Relaxed crystal structures

CsBr2 (I4/mmm), relaxed in r2SCAN+rVV10:
{"group": "I4/mmm", "cell": {"a": 4.835, "c": 21.784}, "sites": [["Cs", "4e", 0, 0, 0.1435], ["Br", "4e", 0, 0, 0.3086], ["Br", "4e", 0, 0, 0.4425]]}

Cs2HfBr6 (P63mc), relaxed in r2SCAN+rVV10:
{"group": "P6_3mc", "cell": {"a": 7.589, "c": 12.44}, "sites": [["Cs", "2b", "1/3", "2/3", 0.88], ["Cs", "2a", 0, 0, 0.6271], ["Hf", "2b", "1/3", "2/3", 0.2565], ["Br", "6c", 0.1695, 0.8305, 0.3749], ["Br", "6c", 0.495, 0.505, 0.1342]]}

Cs2HfBr6 (P-3m1), relaxed in r2SCAN+rVV10:
{"group": "P-3m1", "cell": {"a": 7.558, "c": 6.244}, "sites": [["Cs", "2d", "1/3", "2/3", 0.7441], ["Hf", "1a", 0, 0, 0], ["Br", "6i", 0.164, 0.836, 0.2378]]}
